Relaxed crystal structures

Cu3Mo2O9 (P-1), relaxed in r2SCAN+U+rVV10:
{"group": "P-1", "cell": {"a": 7.349, "b": 7.487, "c": 7.861, "alpha": 67.12, "beta": 89.3, "gamma": 66.44}, "sites": [["Cu", "2i", 0.087, 0.1456, 0.4661], ["Cu", "2i", 0.1211, 0.7964, 0.9115], ["Cu", "2i", 0.2888, 0.8823, 0.2565], ["Mo", "2i", 0.2085, 0.289, 0.8115], ["Mo", "2i", 0.4325, 0.3361, 0.2905], ["O", "2i", 0.0343, -0.0045, 0.3359], ["O", "2i", 0.0999, 0.5493, 0.798], ["O", "2i", 0.1422, 0.2918, 0.5968], ["O", "2i", 0.1401, 0.1045, 0.0058], ["O", "2i", 0.2415, 0.6074, 0.1755], ["O", "2i", 0.3187, 0.1576, 0.3337], ["O", "2i", 0.3854, 0.7329, 0.8469], ["O", "2i", 0.4396, 0.6964, 0.5055], ["O", "2i", 0.4689, 0.2027, 0.8482]]}

CuSi2O5 (P2/m), relaxed in r2SCAN+U+rVV10:
{"group": "P2/m", "cell": {"a": 7.454, "b": 2.819, "c": 4.665, "beta": 111.16}, "sites": [["Cu", "1e", 0.5, 0.5, 0], ["Si", "2m", 0.2069, 0, 0.2733], ["O", "1a", 0, 0, 0], ["O", "2m", 0.3789, 0, 0.1426], ["O", "2n", 0.2206, 0.5, 0.4658]]}

CuSiO3 (P-62m), relaxed in r2SCAN+U+rVV10:
{"group": "P-62m", "cell": {"a": 8.803, "c": 2.836}, "sites": [["Cu", "3g", 0.7304, 0, 0.5], ["Si", "3f", 0.3603, 0, 0], ["O", "3g", 0.4583, 0, 0.5], ["O", "6j", 0.347, 0.1765, 0]]}

NiSiO3 (P-62m), no spin, relaxed in r2SCAN+U+rVV10:
{"group": "P-62m", "cell": {"a": 8.925, "c": 2.789}, "sites": [["Ni", "3g", 0.7485, 0, 0.5], ["Si", "3f", 0.3485, 0, 0], ["O", "3g", 0.4442, 0, 0.5], ["O", "6j", 0.3353, 0.1754, 0]]}

CuBO3 (Pmma), relaxed in r2SCAN+U+rVV10:
{"group": "Pmma", "cell": {"a": 7.969, "b": 2.592, "c": 4.328}, "sites": [["Cu", "2d", 0, 0.5, 0.5], ["B", "2e", 0.25, 0, 0.0825], ["O", "2f", 0.25, 0.5, 0.9137], ["O", "4i", 0.0945, 0, 0.271]]}

CuSiO3 (Pmma), relaxed in HSE06:
{"group": "Pmma", "cell": {"a": 9.138, "b": 2.835, "c": 4.899}, "sites": [["Cu", "2d", 0, 0.5, 0.5], ["Si", "2e", 0.25, 0, 0.1383], ["O", "2f", 0.25, 0.5, 0.9631], ["O", "4i", 0.1026, 0, 0.3209]]}

CuSiO3 (R-3), relaxed in r2SCAN+U+rVV10:
{"group": "R-3", "cell": {"a": 14.438, "c": 7.723}, "sites": [["Cu", "18f", 0.4089, 0.3989, 0.055], ["Si", "18f", 0.1748, 0.2168, 0.0373], ["O", "18f", 0.0709, 0.1814, 0.9142], ["O", "18f", 0.2824, 0.2992, 0.9306], ["O", "18f", 0.1629, 0.2749, 0.2088]]}

CuSiO3 (P-1), relaxed in r2SCAN+U+rVV10:
{"group": "P-1", "cell": {"a": 5.304, "b": 6.432, "c": 7.115, "alpha": 82.35, "beta": 70.83, "gamma": 73.51}, "sites": [["Cu", "2i", 0.2248, 0.2588, 0.2569], ["Cu", "2i", 0.2634, 0.9035, 0.6121], ["Si", "2i", 0.2295, 0.3863, 0.6965], ["Si", "2i", 0.2904, 0.785, 0.114], ["O", "2i", 0.0813, 0.6243, 0.1586], ["O", "2i", 0.1238, 0.9881, 0.2555], ["O", "2i", 0.1631, 0.6312, 0.602], ["O", "2i", 0.3437, 0.2003, 0.5327], ["O", "2i", 0.3979, 0.8443, 0.8801], ["O", "2i", 0.439, 0.3553, 0.8238]]}

MgSiO3 (C2/c), no spin, relaxed in r2SCAN+U+rVV10:
{"group": "C2/c", "cell": {"a": 10.035, "b": 8.68, "c": 5.295, "beta": 112.39}, "sites": [["Mg", "4e", 0, 0.0965, 0.25], ["Mg", "4e", 0, 0.7367, 0.25], ["Si", "8f", 0.2082, 0.4093, 0.2045], ["O", "8f", 0.118, 0.0931, 0.6648], ["O", "8f", 0.1229, 0.2507, 0.1591], ["O", "8f", 0.1506, 0.4705, 0.8824]]}
